Relaxed structures: I4/mcm SrS2(001) on Cc Cu2SiS3(010)

3 cells of SrS2(001) on 3 of Cu2SiS3(010), with [010] along [001]; the film is strained by +2.9% and −2.4% in the plane and +0.2% along its normal. The learned potential PET-MAD placed the film on the substrate, for up to three pairs of terminations. DFT then relaxed up to 6 Å on each side of the interface, with the rest of the substrate held and the rest of the film rigid, and the same atoms of each slab alone.

The interface (48 Cu, 132 S, 24 Si and 30 Sr atoms), relaxed in r2SCAN+rVV10:
234
Lattice="6.2664 0 0 0.339 17.8969 0 0 0 56" pbc="T T F"
S 0.128 2.327 7.505
S 4.419 8.292 7.505
S 2.443 14.258 7.505
S 2.093 5.192 7.637
S 6.384 11.158 7.637
S 4.408 17.123 7.637
Cu 5.871 0.334 8.383
Si 1.754 3.282 8.352
Cu 3.896 6.299 8.383
Si 6.045 9.248 8.352
Cu 1.92 12.265 8.383
Si 4.069 15.213 8.352
S 3.193 2.322 9.522
Cu 5.479 2.967 9.486
S 1.217 8.287 9.522
Cu 3.503 8.933 9.486
S 5.507 14.253 9.522
Cu 1.527 14.898 9.486
Cu 1.22 5.957 9.612
Cu 5.51 11.923 9.612
Cu 3.534 17.889 9.612
S 5.292 5.27 9.788
S 3.316 11.236 9.788
S 1.341 17.201 9.788
Cu 2.164 2.993 11.427
Cu 0.188 8.959 11.427
Cu 4.479 14.924 11.427
Si 0.097 0.13 11.478
S 6.274 2.228 11.514
Si 4.388 6.096 11.478
S 4.298 8.194 11.514
Si 2.412 12.062 11.478
S 2.322 14.159 11.514
S 2.293 5.309 11.584
S 0.317 11.275 11.584
S 4.607 17.241 11.584
S 5.423 5.3 13.273
S 3.447 11.265 13.273
S 1.471 17.231 13.273
Si 3.218 0.141 13.371
S 3.131 2.234 13.366
Cu 5.28 2.99 13.402
Si 1.243 6.106 13.371
S 1.156 8.199 13.366
Cu 3.304 8.956 13.402
Si 5.533 12.072 13.371
S 5.446 14.165 13.366
Cu 1.328 14.921 13.402
Cu 6.254 0.014 15.143
S 2.131 5.275 15.076
Cu 4.278 5.98 15.143
S 6.422 11.241 15.076
Cu 2.302 11.946 15.143
S 4.446 17.206 15.076
S 6.252 2.292 15.324
Cu 2.133 2.997 15.258
S 4.276 8.258 15.324
Cu 6.423 8.963 15.258
S 2.3 14.223 15.324
Cu 4.447 14.928 15.258
Cu 3.134 0.007 16.998
Si 5.364 3.124 17.03
S 5.277 5.216 17.035
Cu 1.159 5.973 16.998
Si 3.388 9.089 17.03
S 3.301 11.182 17.035
Cu 5.449 11.938 16.998
Si 1.412 15.055 17.03
S 1.325 17.148 17.035
S 3.277 2.317 17.128
S 1.302 8.283 17.128
S 5.592 14.248 17.128
S 0.144 2.317 18.806
S 4.435 8.283 18.806
S 2.459 14.248 18.806
Cu 0.001 0.007 18.936
Si 2.231 3.124 18.904
S 2.143 5.216 18.899
Cu 4.292 5.973 18.936
Si 0.255 9.089 18.904
S 6.434 11.182 18.899
Cu 2.316 11.938 18.936
Si 4.545 15.055 18.904
S 4.458 17.148 18.899
S 3.119 2.292 20.61
S 1.143 8.258 20.61
S 5.434 14.223 20.61
Cu 5.266 2.997 20.677
Cu 3.29 8.963 20.677
Cu 1.314 14.928 20.677
Cu 3.12 0.014 20.791
Cu 1.145 5.98 20.791
Cu 5.435 11.946 20.791
S 5.264 5.275 20.858
S 3.288 11.241 20.858
S 1.313 17.206 20.858
Cu 2.146 2.99 22.532
Cu 0.171 8.956 22.532
Cu 4.461 14.921 22.532
Si 0.085 0.141 22.563
S 6.264 2.234 22.568
Si 4.376 6.106 22.563
S 4.289 8.199 22.568
Si 2.4 12.072 22.563
S 2.313 14.165 22.568
S 2.289 5.3 22.662
S 0.314 11.265 22.662
S 4.604 17.231 22.662
S 3.185 2.244 24.445
S 5.429 5.279 24.371
S 1.126 8.166 24.363
Cu 3.229 9.006 24.39
S 3.422 11.293 24.367
Si 5.514 12.112 24.418
S 5.413 14.205 24.421
Cu 1.276 14.972 24.398
S 1.457 17.261 24.363
Si 3.232 0.147 24.476
Si 1.254 6.066 24.457
Cu 5.354 2.946 24.568
Cu 6.146 9.043 26.012
S 6.375 11.274 26.131
S 2.204 5.252 26.165
S 2.268 14.164 26.228
S 4.42 17.222 26.22
Cu 6.234 0.032 26.342
S 4.081 8.194 26.291
S 0.199 2.298 26.421
Cu 4.423 5.934 26.432
Cu 4.395 14.935 26.354
Cu 2.37 2.963 26.511
Cu 2.341 11.898 26.513
Cu 0.784 6.339 27.495
Cu 4.944 12.133 27.664
Si 2.869 8.845 27.9
Si 1.191 14.905 27.9
S 0.789 8.521 27.971
Si 5.571 3.001 28.228
S 5.452 14.256 28.243
S 1.32 17.006 28.156
Cu 3.196 0.034 28.266
S 3.522 2.379 28.363
S 5.403 5.147 28.36
S 3.222 10.892 28.444
S 3.349 7.37 29.449
S 2.346 13.906 29.396
S 0.398 2.457 29.971
S 4.158 17.414 30.362
S 1.936 7.956 30.897
S 1.179 14.116 31.136
Sr 1.072 5.157 31.214
Sr 1.668 11.313 31.337
Sr 1.262 17.378 31.257
Sr 4.45 14.742 31.386
Sr 4.156 2.161 31.485
Sr 4.639 8.44 31.804
S 3.869 12.309 33.228
S 5.434 10.878 33.268
S 0.502 1.809 33.447
S 2 3.311 33.386
S 5.264 4.808 33.394
S 3.72 6.248 33.497
S 5.466 16.796 33.605
S 3.632 0.365 33.746
S 0.689 7.921 33.686
S 2.211 9.386 33.704
S 0.806 13.965 33.846
S 2.35 15.371 33.755
Sr 4.435 2.655 35.441
Sr 1.358 5.636 35.443
Sr 4.548 8.62 35.441
Sr 1.471 11.602 35.443
Sr 4.661 14.586 35.441
Sr 1.584 17.568 35.443
S 5.142 0.398 37.355
S 2.048 1.911 37.354
S 0.554 3.4 37.355
S 3.725 4.906 37.354
S 5.255 6.364 37.355
S 2.161 7.877 37.354
S 0.667 9.366 37.355
S 3.838 10.871 37.354
S 5.368 12.329 37.355
S 2.274 13.842 37.354
S 0.78 15.331 37.355
S 3.951 16.837 37.354
Sr 4.435 2.654 39.268
Sr 1.358 5.638 39.266
Sr 4.548 8.619 39.268
Sr 1.471 11.603 39.266
Sr 4.661 14.585 39.268
Sr 1.584 17.569 39.266
S 3.631 0.417 41.18
S 0.535 1.923 41.179
S 2.065 3.381 41.179
S 5.238 4.894 41.178
S 3.744 6.383 41.18
S 0.648 7.889 41.179
S 2.178 9.347 41.179
S 5.351 10.86 41.178
S 3.857 12.349 41.18
S 0.761 13.854 41.179
S 2.291 15.312 41.179
S 5.464 16.825 41.178
Sr 4.435 2.655 43.091
Sr 1.358 5.636 43.092
Sr 4.548 8.62 43.091
Sr 1.471 11.602 43.092
Sr 4.661 14.586 43.091
Sr 1.584 17.568 43.092
S 2.043 1.905 44.96
S 0.559 3.404 44.962
S 2.156 7.871 44.96
S 0.672 9.369 44.962
S 2.269 13.836 44.96
S 0.785 15.335 44.962
S 5.155 0.382 45.059
S 3.71 4.924 45.06
S 5.268 6.348 45.059
S 3.823 10.89 45.06
S 5.381 12.313 45.059
S 3.936 16.855 45.06
Sr 4.429 2.652 46.883
Sr 4.542 8.618 46.883
Sr 4.655 14.584 46.883
Sr 1.353 5.64 46.953
Sr 1.466 11.606 46.953
Sr 1.579 17.572 46.953
S 0.47 2.023 48.533
S 2.13 3.289 48.528
S 0.583 7.988 48.533
S 2.242 9.255 48.528
S 0.696 13.954 48.533
S 2.355 15.221 48.528

The strained slab of I4/mcm SrS2(001) alone (60 S and 30 Sr atoms), relaxed in r2SCAN+rVV10:
90
Lattice="6.2664 0 0 0.339 17.8969 0 0 0 32" pbc="T T F"
S 2.121 2.026 6.744
S 2.234 7.991 6.744
S 2.348 13.957 6.744
S 0.433 3.291 6.751
S 0.547 9.256 6.751
S 0.66 15.221 6.752
Sr 1.332 5.643 8.28
Sr 1.446 11.609 8.28
Sr 1.559 17.575 8.28
Sr 4.409 2.657 8.402
Sr 4.522 8.623 8.402
Sr 4.635 14.588 8.402
S 3.575 0.394 10.21
S 5.241 4.925 10.206
S 3.688 6.36 10.21
S 5.354 10.891 10.206
S 3.801 12.325 10.21
S 5.467 16.856 10.206
S 0.524 1.915 10.31
S 2.026 3.403 10.309
S 0.637 7.88 10.31
S 2.139 9.368 10.309
S 0.751 13.846 10.31
S 2.252 15.334 10.308
Sr 4.408 2.66 12.171
Sr 1.331 5.641 12.172
Sr 4.521 8.625 12.171
Sr 1.444 11.607 12.172
Sr 4.634 14.591 12.171
Sr 1.557 17.572 12.172
S 5.115 0.403 14.084
S 2.022 1.916 14.083
S 0.527 3.405 14.085
S 3.698 4.911 14.083
S 5.228 6.368 14.084
S 2.135 7.882 14.083
S 0.64 9.37 14.085
S 3.811 10.876 14.083
S 5.341 12.334 14.084
S 2.248 13.847 14.083
S 0.753 15.336 14.085
S 3.924 16.842 14.083
Sr 4.408 2.658 15.997
Sr 1.332 5.642 15.995
Sr 4.521 8.624 15.997
Sr 1.445 11.608 15.995
Sr 4.634 14.589 15.997
Sr 1.558 17.574 15.995
S 3.604 0.422 17.909
S 0.509 1.928 17.908
S 2.039 3.386 17.909
S 5.211 4.899 17.908
S 3.717 6.388 17.909
S 0.622 7.893 17.908
S 2.152 9.351 17.909
S 5.324 10.864 17.908
S 3.83 12.353 17.909
S 0.735 13.859 17.908
S 2.265 15.317 17.909
S 5.437 16.83 17.908
Sr 4.408 2.66 19.82
Sr 1.331 5.641 19.822
Sr 4.521 8.625 19.82
Sr 1.444 11.607 19.822
Sr 4.634 14.591 19.82
Sr 1.557 17.572 19.822
S 2.016 1.91 21.689
S 0.533 3.408 21.691
S 2.129 7.875 21.689
S 0.646 9.374 21.691
S 2.242 13.841 21.689
S 0.759 15.34 21.691
S 5.129 0.387 21.789
S 3.683 4.929 21.79
S 5.242 6.353 21.789
S 3.796 10.895 21.79
S 5.355 12.318 21.789
S 3.909 16.86 21.79
Sr 4.402 2.657 23.613
Sr 4.516 8.623 23.613
Sr 4.628 14.588 23.613
Sr 1.326 5.645 23.682
Sr 1.439 11.611 23.682
Sr 1.552 17.576 23.682
S 0.443 2.027 25.262
S 2.103 3.294 25.257
S 0.556 7.993 25.262
S 2.216 9.26 25.257
S 0.669 13.959 25.262
S 2.329 15.225 25.257
